Relaxed surfaces of HgZn2Hf8C6Bi (P21/m)

Miller indices refer to the conventional cell with roughly a = 5.7 Å, b = 3.3 Å, c = 29.7 Å, beta = 90.1°. A slab's termination, or an adsorbate's site, needn't be the most stable one. Unless it was free, the lattice is the bulk crystal's, which may come from another functional.

A (001) slab (2 Bi, 12 C, 16 Hf, 2 Hg and 4 Zn atoms), relaxed in r2SCAN:
36
Lattice="3.306 0 0 0 5.7217 0 0 0 42.0977" pbc="T T F"
Bi 0.826 4.303 7.364
Zn 2.479 1.243 7.834
Hf 0.826 0.416 9.94
Hf 2.479 3.28 9.901
C 0.826 2.335 11.063
C 2.479 5.18 11.068
Hf 2.479 1.38 12.507
Hf 0.826 4.23 12.5
C 0.826 0.422 13.793
C 2.479 3.28 13.794
Hf 0.826 2.328 15.076
Hf 2.479 5.189 15.08
C 2.479 1.368 16.522
C 0.826 4.241 16.528
Hf 0.826 0.435 17.677
Hf 2.479 3.267 17.663
Zn 0.826 2.431 19.984
Hg 2.479 5.076 19.976
Hg 0.826 0.645 22.121
Zn 2.479 3.29 22.114
Hf 0.826 2.454 24.435
Hf 2.479 5.287 24.42
C 2.479 1.481 25.57
C 0.826 4.354 25.575
Hf 0.826 0.533 27.018
Hf 2.479 3.393 27.021
C 0.826 2.442 28.303
C 2.479 5.3 28.305
Hf 2.479 1.492 29.597
Hf 0.826 4.341 29.59
C 0.826 0.542 31.03
C 2.479 3.387 31.035
Hf 0.826 2.442 32.196
Hf 2.479 5.306 32.157
Zn 0.826 4.478 34.264
Bi 2.479 1.418 34.734

A (11-2) slab (8 Bi, 48 C, 64 Hf, 8 Hg and 16 Zn atoms), relaxed in r2SCAN with the first 72 atoms held:
144
Lattice="6.6082 0 0 -3.2788 30.1986 0 0 0 29.3563" pbc="T T F"
Hf -1.676 25.792 12.039
Hf 1.629 25.789 12.041
Bi 1.633 15.478 12.096
Hf 3.265 20.539 12.075
Hf -0.011 20.558 12.089
Zn -1.596 15.245 12.185
C 0.037 9.118 12.388
C 3.341 9.117 12.388
Zn 4.902 2.851 12.576
Hg 1.795 2.879 12.687
C -0.03 27.387 12.699
C 3.285 27.394 12.704
C -1.682 21.837 12.802
C 1.634 21.857 12.805
Hf 0.026 5.301 13.121
Hf 3.353 5.319 13.131
Hf 1.69 10.57 13.08
Hf 4.99 10.557 13.079
Hf -1.666 28.707 13.426
Hf 1.615 28.69 13.415
Hf 3.278 23.439 13.466
Hf -0.021 23.451 13.467
C 0.042 12.172 13.744
C 3.335 12.152 13.741
C 1.684 6.614 13.842
C 4.998 6.621 13.847
Hg 6.452 0.931 13.86
Zn 3.345 0.959 13.97
C -1.676 24.89 14.159
C 1.627 24.891 14.158
Zn -0.044 18.763 14.361
Hf 0.036 8.217 14.507
Hf 3.339 8.219 14.505
Hf 1.704 13.469 14.471
Hf 4.979 13.45 14.457
Bi 3.335 18.531 14.45
Hf 3.278 26.336 14.85
Bi -0.021 16.022 14.906
Hf -1.665 21.102 14.899
Hf 1.611 21.084 14.886
Hf -0.025 26.334 14.851
Zn 3.358 15.79 14.995
C 1.687 9.662 15.198
C 4.991 9.663 15.198
Zn 3.248 3.395 15.386
Hg 0.141 3.423 15.497
C -1.684 27.932 15.51
C 1.631 27.938 15.514
C -0.02 22.401 15.615
C 3.272 22.381 15.612
Hf 4.98 5.845 15.931
Hf 1.699 5.863 15.941
Hf 0.036 11.114 15.89
Hf 3.336 11.102 15.89
Hf -0.039 29.234 16.225
Hf 3.288 29.252 16.236
Hf -1.675 23.995 16.277
Hf 1.624 23.983 16.277
C 1.681 12.696 16.551
C 4.996 12.716 16.554
Hg 4.798 1.475 16.67
C 0.03 7.158 16.652
C 3.344 7.165 16.657
Zn 1.691 1.503 16.781
C -0.027 25.435 16.968
C 3.278 25.434 16.969
Zn -1.698 19.307 17.172
Hf 1.685 8.763 17.316
Hf 4.991 8.761 17.317
Hf 0.05 14.013 17.281
Hf 3.325 13.995 17.268
Bi 1.681 19.075 17.261
Hf 0.022 4.366 7.741
Hf 3.351 4.384 7.718
C 1.684 5.626 8.164
C 4.994 5.65 8.164
Bi 0.17 17.779 8.352
Zn 3.246 17.74 8.978
Hf 3.339 7.149 9.059
Hf 0.034 7.156 9.054
Hf 1.681 20.144 9.329
Bi 3.558 14.94 9.367
Hf -1.659 20.078 9.368
C 1.686 8.596 9.585
C 4.99 8.601 9.585
Hg 3.449 2.279 9.807
Zn -0.083 2.443 9.892
Zn -0.381 15.562 9.851
C -0.014 21.362 9.943
C 3.322 21.39 9.968
Hf 1.68 4.744 10.345
Hf 4.995 4.771 10.359
Hf 0.033 9.985 10.364
Hf 3.34 9.983 10.358
Hf -1.672 22.888 10.793
Hf 1.637 22.909 10.8
Hg 0.355 0.088 10.921
C 1.666 11.578 10.948
C 4.99 11.551 10.947
C 0.042 6.129 11.047
C 3.334 6.128 11.049
Zn 1.515 18.196 11.312
C -0.016 24.378 11.302
C 3.284 24.379 11.306
Zn 3.144 0.368 11.536
Hf 0.01 12.858 11.572
Hf 3.345 12.86 11.554
Hf 1.686 7.638 11.748
Hf 4.993 7.639 11.748
Bi -1.578 18.028 11.683
Zn 1.7 16.334 17.478
Hf -1.679 26.901 17.608
Hf 1.628 26.908 17.608
Hf -0.028 21.677 17.722
Hf 3.284 21.683 17.729
Zn 3.438 3.981 17.823
C 3.338 10.165 18.046
C 0.036 10.162 18.051
Bi -1.786 16.588 18.286
C -0.02 28.417 18.307
C 3.272 28.415 18.309
Hg -0.382 4.254 18.442
C -1.674 22.942 18.418
C 1.625 22.943 18.404
Hf 4.995 11.639 18.542
Hf 1.682 11.63 18.565
Hf -0.025 24.544 18.991
Hf 3.28 24.545 18.991
Hf -1.683 29.771 19.001
Hf 1.632 29.797 19.017
C 0.062 13.133 19.441
Zn 0.067 1.9 19.474
C 3.328 13.139 19.454
Hg 3.138 2.065 19.552
C -1.678 25.933 19.765
C 1.627 25.927 19.772
Hf 1.689 14.438 19.854
Hf 5.001 14.324 20.03
Hf -0.026 27.386 20.296
Hf 3.278 27.379 20.3
C -1.68 28.879 21.194
C 1.631 28.905 21.191
Hf -0.039 30.148 21.637
Hf 3.294 30.165 21.619

A (103) slab (6 Bi, 36 C, 48 Hf, 6 Hg and 12 Zn atoms), relaxed in r2SCAN:
108
Lattice="3.306 0 0 0 34.2415 0 0 0 29.4162" pbc="T T F"
Hf 2.479 15.966 7.632
Zn 0.826 13.584 7.764
C 0.826 17.345 7.854
Hf 2.479 19.064 8.162
C 0.826 20.624 8.188
Hf 2.479 22.182 8.463
C 0.826 23.898 8.471
Hg 0.826 27.983 8.484
Hf 2.479 33.077 8.496
C 0.826 0.233 8.668
Hf 2.479 25.308 8.678
Hf 2.479 1.982 8.917
C 0.826 3.533 8.92
Bi 0.826 10.882 8.862
Zn 0.826 30.678 9.058
Hf 2.479 5.115 9.172
C 0.826 6.816 9.16
Hf 2.479 8.238 9.349
Hf 0.826 17.248 10.163
Bi 2.479 14.632 10.302
C 2.479 18.755 10.36
Hf 0.826 20.433 10.546
C 2.479 22.046 10.667
Zn 2.479 29.237 10.793
Hf 0.826 23.618 10.857
C 2.479 25.358 10.886
Hf 0.826 0.206 10.964
C 2.479 1.713 11.125
Hf 0.826 26.826 11.175
Hg 2.479 31.961 11.168
Hf 0.826 3.391 11.28
C 2.479 5.006 11.374
Zn 2.479 12.085 11.44
Hf 0.826 6.58 11.545
C 2.479 8.319 11.572
Hf 0.826 9.765 11.829
Hf 2.479 18.682 12.596
Zn 0.826 16.349 12.89
C 0.826 20.161 12.891
Hf 2.479 21.859 12.981
C 0.826 23.474 13.134
Hf 2.479 25.058 13.295
Hg 0.826 30.757 13.321
Hf 2.479 1.643 13.364
C 0.826 26.777 13.368
C 0.826 3.144 13.601
Hf 2.479 28.251 13.593
Hf 2.479 4.851 13.678
C 0.826 6.466 13.824
Zn 0.826 33.484 13.788
Hf 2.479 8.048 13.99
C 0.826 9.776 14.049
Bi 0.826 13.846 14.01
Hf 2.479 11.247 14.283
Hf 0.826 20.132 15.133
Bi 2.479 17.533 15.406
C 2.479 21.602 15.367
Hf 0.826 23.331 15.426
C 2.479 24.912 15.592
Zn 2.479 32.136 15.628
Hf 0.826 26.528 15.738
Hf 0.826 3.128 15.823
C 2.479 28.235 15.815
C 2.479 4.602 16.048
Hg 2.479 0.622 16.096
Hf 0.826 6.32 16.121
Hf 0.826 29.736 16.052
C 2.479 7.905 16.282
Hf 0.826 9.52 16.435
C 2.479 11.218 16.525
Zn 2.479 15.03 16.526
Hf 0.826 12.696 16.821
Hf 2.479 21.614 17.587
C 0.826 23.06 17.844
Hf 2.479 24.799 17.871
Zn 0.826 19.294 17.976
C 0.826 26.372 18.042
Hf 2.479 27.988 18.136
Hf 2.479 4.553 18.241
Hg 0.826 33.659 18.248
C 0.826 29.666 18.291
C 0.826 6.021 18.531
Hf 2.479 31.173 18.452
Zn 0.826 2.142 18.623
Hf 2.479 7.761 18.56
C 0.826 9.333 18.749
Hf 2.479 10.946 18.87
C 0.826 12.624 19.056
Bi 0.826 16.747 19.114
Hf 2.479 14.131 19.253
Hf 0.826 23.141 20.067
Hf 0.826 26.264 20.244
C 2.479 24.562 20.256
Zn 2.479 0.701 20.358
C 2.479 27.846 20.496
Hf 0.826 29.396 20.499
Bi 2.479 20.497 20.554
Hf 0.826 6.071 20.738
C 2.479 31.146 20.748
Hg 2.479 3.396 20.932
C 2.479 7.481 20.945
Hf 0.826 32.543 20.921
Hf 0.826 9.197 20.953
C 2.479 10.755 21.228
Hf 0.826 12.314 21.254
C 2.479 14.034 21.563
Zn 2.479 17.795 21.652
Hf 0.826 15.413 21.784

A (11-1) slab (8 Bi, 48 C, 64 Hf, 8 Hg and 16 Zn atoms), relaxed in r2SCAN with the first 68 atoms held:
144
Lattice="6.6082 0 0 -1.6248 29.7872 0 0 0 28.9082" pbc="T T F"
Hf 0.039 6.585 12.003
Hf 3.344 6.582 12.004
C -0.016 25.844 12.019
C 3.278 25.838 12.013
Zn -0.052 1.699 12.425
Hf 1.679 11.797 12.449
Hf -0.022 21.835 12.405
Hf 3.287 21.847 12.406
Hg 3.449 1.716 12.538
Hf 5.011 11.814 12.464
C 1.69 7.957 12.829
C 4.995 7.956 12.829
Hf 4.923 27.067 12.849
Bi 0.035 16.856 12.921
Zn 3.264 17.095 12.855
Hf 1.642 27.084 12.861
Bi 3.287 14.315 13.138
Hf 1.68 4.087 13.198
Hf 5.007 4.104 13.21
Zn 0.058 14.075 13.205
C 1.631 23.214 13.231
C 4.935 23.215 13.23
Hg -0.127 29.454 13.522
Hf 1.643 19.373 13.61
Hf 4.919 19.356 13.595
Zn 3.374 29.471 13.635
Hf 0.035 9.324 13.653
Hf 3.344 9.336 13.655
C 0.044 5.333 14.046
C 3.338 5.326 14.04
Hf -0.022 24.588 14.055
Hf 3.283 24.586 14.056
C -0.028 20.579 14.441
C 3.287 20.599 14.446
C 4.989 10.849 14.462
C 1.696 10.868 14.467
Hf 1.69 6.859 14.853
Hf 4.993 6.861 14.852
C 1.624 26.115 14.863
C 4.939 26.121 14.868
Zn 4.902 1.976 15.274
Hf 0.025 12.074 15.298
Hf 3.357 12.091 15.313
Hf 1.633 22.123 15.255
Hf 4.932 22.111 15.254
Hg 1.795 1.993 15.387
C 0.037 8.233 15.678
C 3.341 8.232 15.678
Zn 1.61 17.372 15.704
Hf 3.269 27.344 15.698
Hf -0.012 27.36 15.71
Bi 4.989 17.132 15.77
Hf 0.026 4.364 16.047
Bi 1.633 14.592 15.987
Hf 3.353 4.38 16.059
Zn 5.012 14.352 16.054
C -0.023 23.491 16.08
C 3.281 23.492 16.079
Hf 3.265 19.633 16.445
Hg 4.827 29.731 16.371
Hf 1.69 9.613 16.504
Hf 4.99 9.601 16.502
Hf -0.011 19.65 16.46
Zn 1.72 29.748 16.484
C 1.684 5.603 16.889
C 4.998 5.609 16.895
Hf 1.629 24.863 16.905
Hf 4.932 24.865 16.904
Hf 1.678 3.702 7.745
Hf 5.007 3.723 7.724
Hf 1.626 19.122 7.949
Hf 4.931 18.927 8.165
C 0.043 4.944 8.284
C 3.34 4.922 8.282
C -0.048 20.202 8.68
C 3.303 20.215 8.663
Hf 1.691 6.361 9.311
Hf 4.996 6.354 9.316
Bi 1.93 16.665 9.33
Hg 5.1 1.418 9.606
Zn 1.578 1.573 9.707
Hf 1.632 21.62 9.726
Hf 4.946 21.612 9.706
C 0.04 7.756 9.983
C 3.343 7.752 9.981
Bi 5.158 14.011 10.301
Zn 4.935 16.745 10.311
Hf 0.043 3.846 10.384
Hf 3.337 3.823 10.368
C -0.02 23.006 10.383
C 3.287 23.003 10.387
Hg 0.408 28.917 10.511
Hf 0.003 19.069 10.729
Hf 3.291 19.11 10.741
Hf 1.69 9.065 10.908
Hf 4.996 9.069 10.906
Zn 1.224 14.49 10.908
C 1.697 5.131 11.199
C 4.99 5.13 11.201
Zn 3.186 29.132 11.152
Hf 1.632 24.33 11.304
Hf 4.936 24.327 11.301
C 1.632 20.369 11.591
C 4.948 20.361 11.593
C 0.04 10.563 11.663
C 3.334 10.583 11.669
C 1.628 20.884 17.245
C 4.942 20.864 17.239
C 0.036 11.079 17.317
C 3.328 11.086 17.315
Hf 0.036 7.118 17.604
Hf 3.34 7.12 17.607
C -0.029 26.317 17.71
C 3.286 26.317 17.707
Zn 5.09 2.316 17.757
Zn 0.443 16.958 18
Hf -0.023 22.383 18
Hf 3.28 22.378 18.002
Hf 4.985 12.338 18.168
Hf 1.665 12.378 18.179
Hg 1.26 2.531 18.397
C 1.688 8.442 18.525
C 4.989 8.444 18.522
Hf 1.625 27.602 18.524
Hf 4.939 27.625 18.54
Zn 3.341 14.702 18.597
Bi 3.118 17.436 18.607
C 1.628 23.692 18.926
C 4.933 23.696 18.927
Zn 1.714 0.087 19.201
Hf 0.036 9.827 19.182
Hf 3.33 9.835 19.203
Hg 4.801 0.242 19.302
Bi -0.262 14.783 19.578
Hf -0.023 25.086 19.597
Hf 3.281 25.093 19.593
C 1.716 11.245 20.228
C 4.973 11.232 20.246
C 1.625 26.503 20.624
C 4.936 26.526 20.626
Hf 3.345 12.52 20.743
Hf 0.042 12.325 20.959
Hf -0.01 27.745 21.163
Hf 3.269 27.724 21.184

A (110) slab (8 Bi, 48 C, 64 Hf, 8 Hg and 16 Zn atoms), relaxed in r2SCAN with the first 84 atoms held:
144
Lattice="6.6082 0 0 0.0291 29.6477 0 0 0 30.3238" pbc="T T F"
C 0.037 4.517 12.319
C 3.352 4.523 12.326
Hf 0.044 8.545 12.321
Hf 3.343 8.533 12.318
Zn 3.366 13.306 12.329
Bi 6.595 13.55 12.285
Bi 3.343 16.1 12.314
Zn 6.572 16.345 12.27
Hf 3.286 21.106 12.278
Hf 6.594 21.118 12.281
C 3.292 25.134 12.279
C 6.586 25.128 12.273
Zn 1.601 1.063 13.225
Hf 1.618 18.524 13.225
Hf 4.951 18.54 13.242
C 1.635 22.401 13.232
C 4.939 22.4 13.233
Hf 1.623 26.271 13.223
Hf 4.95 26.287 13.237
Hg 5.103 1.07 13.339
Hf 1.693 5.967 13.275
Hf 4.998 5.964 13.276
C 1.688 9.973 13.27
C 5.004 9.992 13.277
Hg 3.18 28.583 14.122
Hf 0.053 3.381 14.238
Hf 3.334 3.366 14.225
C 0.041 7.252 14.229
C 3.344 7.253 14.229
Hf 0.057 11.128 14.236
Hf 3.333 11.113 14.22
C 3.28 19.66 14.184
C 6.595 19.679 14.191
Hf 3.285 23.688 14.185
Hf 6.591 23.686 14.186
Zn 0.074 28.589 14.236
Bi 4.941 13.552 15.148
Zn 4.918 16.347 15.133
Hf 1.632 21.108 15.14
Hf 4.94 21.119 15.143
C 1.638 25.136 15.142
C 4.932 25.13 15.136
C 1.698 4.524 15.188
C 4.991 4.518 15.182
Hf 1.689 8.535 15.181
Hf 4.998 8.547 15.183
Zn 1.712 13.307 15.191
Bi 1.689 16.102 15.176
Zn 6.556 1.065 16.088
Hf 0.039 5.968 16.138
Hf 3.344 5.966 16.138
C 0.034 9.975 16.133
C 3.35 9.994 16.139
Hf 3.297 18.542 16.104
Hf 6.572 18.526 16.087
C 3.285 22.401 16.095
C 6.589 22.402 16.095
Hf 3.296 26.288 16.099
Hf 6.577 26.273 16.086
Hg 3.449 1.071 16.202
C 1.626 19.662 17.047
Hf 1.632 23.69 17.048
Hf 4.937 23.687 17.049
Hg 1.527 28.584 16.984
Hf 1.68 3.368 17.087
Hf 5.007 3.383 17.101
C 1.69 7.255 17.091
C 4.995 7.254 17.091
Hf 1.679 11.114 17.082
Hf 5.011 11.13 17.099
C 4.941 19.681 17.053
Zn 5.028 28.591 17.099
C 3.338 4.52 18.044
Hf 0.035 8.536 18.043
Hf 3.344 8.548 18.046
Bi 3.287 13.554 18.01
Bi 0.035 16.104 18.039
Zn 3.264 16.348 17.995
Hf 3.287 21.121 18.006
Hf 6.586 21.109 18.003
C 3.278 25.131 17.998
C 6.592 25.137 18.004
C 0.044 4.526 18.051
Zn 0.058 13.309 18.054
Hf 4.938 18.868 7.552
Hf 1.598 18.59 7.803
C 3.242 19.815 8.424
C 6.6 19.881 8.395
Hf 0.054 3.479 8.721
Hf 3.332 3.456 8.739
Bi 5.316 16.28 8.739
C 1.697 4.637 9.407
C 4.995 4.614 9.403
Hf 1.642 21.154 9.564
Hf 4.938 21.161 9.589
Zn 1.544 16.405 9.978
Hg 0.155 1.011 10.371
Hf 3.32 18.525 10.356
Hf 6.568 18.588 10.384
C 3.283 22.473 10.375
C 6.592 22.471 10.38
Zn 3.225 1.153 10.472
Hf 0.042 5.933 10.563
Hf 3.346 5.937 10.562
Hg 3.695 28.304 11.076
C 1.694 7.293 11.338
C 4.996 7.288 11.337
C 1.644 19.733 11.328
C 4.93 19.748 11.332
Hf 1.699 3.346 11.392
Hf 4.991 3.324 11.373
Hf 1.635 23.694 11.418
Hf 4.94 23.697 11.422
Zn 6.485 28.474 11.736
Zn 0.145 1.18 18.587
Hf 1.69 5.957 18.902
Hf 4.995 5.96 18.906
Hf 4.931 26.309 18.932
C 1.699 9.906 18.992
C 4.985 9.922 18.996
C 1.633 22.366 18.987
C 4.935 22.361 18.986
Hf 1.639 26.331 18.95
Hg 2.935 1.35 19.248
Hf 3.284 23.717 19.762
Hf 6.588 23.722 19.761
C 0.037 7.184 19.943
C 3.347 7.181 19.948
Hf 0.061 11.066 19.94
Zn 3.404 28.501 19.852
Hf 3.309 11.129 19.968
Hg 6.475 28.643 19.953
Zn 5.086 13.249 20.346
Hf 1.692 8.493 20.735
Hf 4.988 8.501 20.76
C 1.635 25.04 20.921
C 4.933 25.017 20.917
Bi 1.314 13.374 21.585
Hf 3.298 26.198 21.585
Hf 6.575 26.175 21.603
C 0.03 9.774 21.929
C 3.388 9.839 21.9
Hf 5.032 11.064 22.52
Hf 1.691 10.786 22.772

A (103) slab (6 Bi, 36 C, 48 Hf, 6 Hg and 12 Zn atoms), relaxed in r2SCAN:
108
Lattice="3.306 0 0 0 34.2415 0 0 0 29.3432" pbc="T T F"
Hf 0.826 14.522 7.561
C 2.479 15.921 7.694
Bi 2.479 11.971 7.757
Hf 0.826 17.634 8.027
C 2.479 19.188 8.076
Hf 0.826 20.749 8.36
C 2.479 22.465 8.383
Hg 2.479 29.256 8.434
Zn 2.479 26.523 8.492
Hf 0.826 31.728 8.542
Hf 0.826 23.89 8.597
C 2.479 33.136 8.643
Hf 0.826 0.614 8.932
C 2.479 2.171 8.949
Zn 2.479 9.449 9.122
Hf 0.826 3.731 9.209
C 2.479 5.452 9.204
Hf 0.826 6.863 9.415
Hf 2.479 15.79 9.981
Zn 0.826 13.378 10.112
C 0.826 17.291 10.252
Hf 2.479 18.967 10.433
C 0.826 20.588 10.558
Hg 0.826 27.861 10.736
Hf 2.479 22.16 10.75
C 0.826 23.883 10.808
Hf 2.479 33.042 10.91
Hf 2.479 25.334 11.06
C 0.826 0.31 11.16
Zn 0.826 30.597 11.237
Hf 2.479 1.978 11.312
C 0.826 3.61 11.409
Bi 0.826 10.968 11.495
Hf 2.479 5.183 11.587
C 0.826 6.921 11.619
Hf 2.479 8.378 11.859
Hf 0.826 17.208 12.511
Bi 2.479 14.594 12.741
C 2.479 18.696 12.75
Hf 0.826 20.405 12.856
C 2.479 22.012 13.032
Zn 2.479 29.186 12.968
Hf 0.826 23.599 13.196
C 2.479 25.332 13.262
Hf 0.826 0.215 13.427
Hf 0.826 26.816 13.514
C 2.479 1.721 13.623
Hg 2.479 31.907 13.555
Hf 0.826 3.442 13.707
C 2.479 5.056 13.859
Hf 0.826 6.65 14.016
C 2.479 8.385 14.08
Zn 2.479 12.217 14.118
Hf 0.826 9.844 14.377
Hf 2.479 18.672 14.966
Zn 0.826 16.299 15.225
C 0.826 20.131 15.263
Hf 2.479 21.866 15.328
C 0.826 23.46 15.484
Hf 2.479 25.074 15.636
C 0.826 26.795 15.72
Hf 2.479 1.7 15.829
Hg 0.826 30.85 15.788
Hf 2.479 28.302 15.916
C 0.826 3.184 16.081
Hf 2.479 4.917 16.147
C 0.826 6.504 16.311
Zn 0.826 33.572 16.375
Hf 2.479 8.112 16.487
C 0.826 9.82 16.593
Bi 0.826 13.922 16.602
Hf 2.479 11.308 16.832
Hf 0.826 20.138 17.484
C 2.479 21.596 17.724
Bi 2.479 17.548 17.848
Hf 0.826 23.333 17.756
C 2.479 24.906 17.934
Hf 0.826 26.538 18.031
Zn 2.479 32.161 18.106
C 2.479 28.207 18.184
Hf 0.826 3.182 18.283
Hf 0.826 29.716 18.433
C 2.479 4.633 18.536
Hg 2.479 0.655 18.608
Hf 0.826 6.356 18.593
C 2.479 7.929 18.785
Hf 0.826 9.55 18.91
C 2.479 11.225 19.091
Zn 2.479 15.138 19.231
Hf 0.826 12.726 19.362
Hf 2.479 21.653 19.929
C 0.826 23.064 20.139
Hf 2.479 24.785 20.135
Zn 0.826 19.067 20.222
C 0.826 26.345 20.395
Hf 2.479 27.902 20.412
Hf 2.479 4.626 20.746
C 0.826 29.622 20.7
Hf 2.479 31.03 20.801
Zn 0.826 1.993 20.851
Hg 0.826 33.501 20.909
C 0.826 6.051 20.96
Hf 2.479 7.768 20.983
C 0.826 9.328 21.267
Hf 2.479 10.883 21.316
C 0.826 12.595 21.65
Bi 0.826 16.545 21.587
Hf 2.479 13.994 21.783

A (21-2) slab (10 Bi, 60 C, 80 Hf, 10 Hg and 20 Zn atoms), relaxed in r2SCAN:
180
Lattice="8.7439 0 0 3.7661 29.9654 0 0 0 26.2654" pbc="T T F"
Hf 3.949 3.85 7.717
Bi 8.438 16.97 7.845
Hg 5.996 1.404 7.875
C 2.24 5.05 7.878
Hf 9.116 6.545 8.046
C 7.299 7.896 8.113
Hf 6.414 19.3 8.223
Hf 5.495 9.231 8.31
C 3.622 10.691 8.362
Hf 1.858 11.786 8.433
C 4.669 20.45 8.487
Zn 8.707 14.221 8.7
Hf 2.8 21.898 8.695
Hf 7.059 3.911 8.818
C 5.242 5.074 8.818
C 9.698 23.238 8.776
Hf 7.889 24.571 8.976
C 6.017 26.062 9.035
Hf 3.383 6.569 9.08
C 1.571 7.918 9.085
Bi 3.12 14.363 9.153
Hf 4.246 27.169 9.17
Zn 2.451 17.091 9.31
Hf 9.497 19.324 9.337
Hf 8.457 9.26 9.356
C 6.637 10.706 9.371
C 7.647 20.428 9.492
Zn 11.146 29.534 9.456
Hf 4.814 11.964 9.565
Hf 1.526 4.115 9.702
Hf 5.798 21.91 9.75
Hg 3.525 1.786 9.754
Zn 8.545 1.774 9.822
C 8.422 5.37 9.777
C 3.975 23.254 9.762
Hf 6.569 6.796 9.952
C 4.727 8.15 10.047
Hf 10.858 24.594 10.022
C 9.021 26.035 10.051
Hg 5.367 29.683 10.087
Hf 2.872 9.467 10.24
Bi 5.976 17.093 10.175
Hf 3.924 19.433 10.24
Hf 7.215 27.322 10.238
C 9.774 10.983 10.289
C 10.842 20.699 10.436
Hf 7.883 12.136 10.487
Zn 6.064 14.357 10.505
Hf 8.975 22.135 10.615
C 7.131 23.483 10.716
Hf 4.698 4.321 10.851
C 2.808 5.534 10.943
Hf 5.276 24.806 10.908
Zn 6.251 1.984 11.04
C 3.425 26.3 10.971
Hf 0.96 6.961 11.131
C 7.851 8.32 11.221
Hf 10.262 27.456 11.177
Zn 8.951 17.398 11.264
Zn 8.428 29.805 11.286
Hf 5.987 9.648 11.404
C 4.142 11.108 11.481
Hf 7.105 19.63 11.507
Hf 2.291 12.327 11.611
C 5.222 20.83 11.592
Bi 9.176 14.742 11.748
Hf 7.818 4.454 11.811
Hf 3.369 22.285 11.789
C 10.257 23.639 11.886
C 5.965 5.703 12.019
Hg 1.19 2.147 12.086
Hf 8.391 24.974 12.065
C 6.531 26.443 12.139
Hf 4.103 7.156 12.155
Hg 7.764 0.02 12.317
C 2.238 8.511 12.26
Hf 4.671 27.662 12.311
Hf 9.122 9.844 12.428
C 7.277 11.323 12.53
Zn 3.589 14.677 12.472
Bi 3.535 17.41 12.52
Hf 10.226 19.806 12.457
Hf 5.38 12.489 12.701
C 8.366 21.001 12.681
Zn 3.969 2.361 12.804
Hf 6.508 22.485 12.826
Hf 2.226 4.678 12.916
C 4.642 23.824 12.925
C 9.065 5.842 13.068
Hf 11.523 25.165 13.101
Hf 7.22 7.314 13.165
C 9.677 26.637 13.198
C 5.356 8.655 13.34
Hf 7.773 27.801 13.349
Hf 3.491 9.994 13.439
Zn 2.264 0.153 13.461
C 1.633 11.478 13.584
Hf 4.618 19.99 13.564
Bi 6.464 15.069 13.746
C 2.722 21.156 13.736
Hf 8.517 12.673 13.809
Zn 6.41 17.802 13.793
Hf 9.621 22.634 13.837
Hg 7.213 2.493 13.949
Hf 5.327 4.817 13.954
C 7.76 23.968 14.005
C 3.467 6.036 14.127
Hf 5.896 25.323 14.11
Hg 5.042 0.367 14.18
Hf 1.608 7.505 14.2
C 4.034 26.776 14.246
C 8.485 8.84 14.379
Hf 6.63 10.194 14.476
Bi 9.566 17.737 14.518
Hf 10.925 28.025 14.455
C 4.776 11.649 14.674
Hf 7.707 20.152 14.655
Hf 2.894 12.849 14.758
C 5.857 21.371 14.784
Hf 4.012 22.831 14.862
Zn 1.571 2.674 14.979
Zn 9.792 15.081 15.002
C 10.892 24.159 15.045
Hf 8.48 5.023 15.089
Hf 9.039 25.518 15.135
Zn 8.725 0.529 15.225
C 6.574 6.179 15.295
C 7.19 26.945 15.322
Hf 4.723 7.673 15.357
Hf 5.3 28.158 15.414
C 2.868 8.996 15.55
Hf 9.767 10.344 15.65
C 7.901 11.78 15.83
Zn 3.934 18.122 15.761
Hf 10.859 20.343 15.779
Hf 2.784 5.157 16.027
Hf 6.075 13.046 16.025
C 8.968 21.496 15.976
Hf 7.127 23.012 16.025
Bi 4.023 15.386 16.091
Hg 4.632 2.795 16.178
C 0.977 6.444 16.215
Hf 7.885 7.885 16.243
C 5.272 24.329 16.218
Hf 3.43 25.683 16.314
Zn 6.432 0.74 16.444
Hg 2.707 0.727 16.511
C 6.023 9.225 16.503
Hf 4.2 10.569 16.516
C 10.32 27.109 16.489
Hf 8.472 28.364 16.564
Hf 5.185 20.515 16.7
Zn 7.597 2.944 16.809
C 2.352 12.051 16.773
Hf 9.245 13.155 16.929
C 3.362 21.773 16.894
Hf 10.285 23.219 16.909
Zn 7.548 15.388 16.956
Hf 5.752 5.309 17.096
Bi 6.879 18.115 17.113
C 3.982 6.417 17.23
C 8.428 24.561 17.18
Hf 6.616 25.91 17.186
Hf 2.11 7.908 17.29
C 4.757 27.405 17.447
Hf 11.684 28.568 17.447
C 9.045 9.241 17.489
Hf 7.199 10.581 17.57
Zn 10.035 18.258 17.565
C 5.33 12.029 17.779
Hf 8.14 20.693 17.833
C 6.377 21.788 17.903
Hf 3.585 13.179 18.043
Hf 4.504 23.248 17.955
C 11.444 24.583 18.152
Hf 9.626 25.934 18.219
Hg 0.236 1.11 18.39
Bi 10.305 15.509 18.421
C 7.758 27.429 18.388
Hf 6.05 28.629 18.548
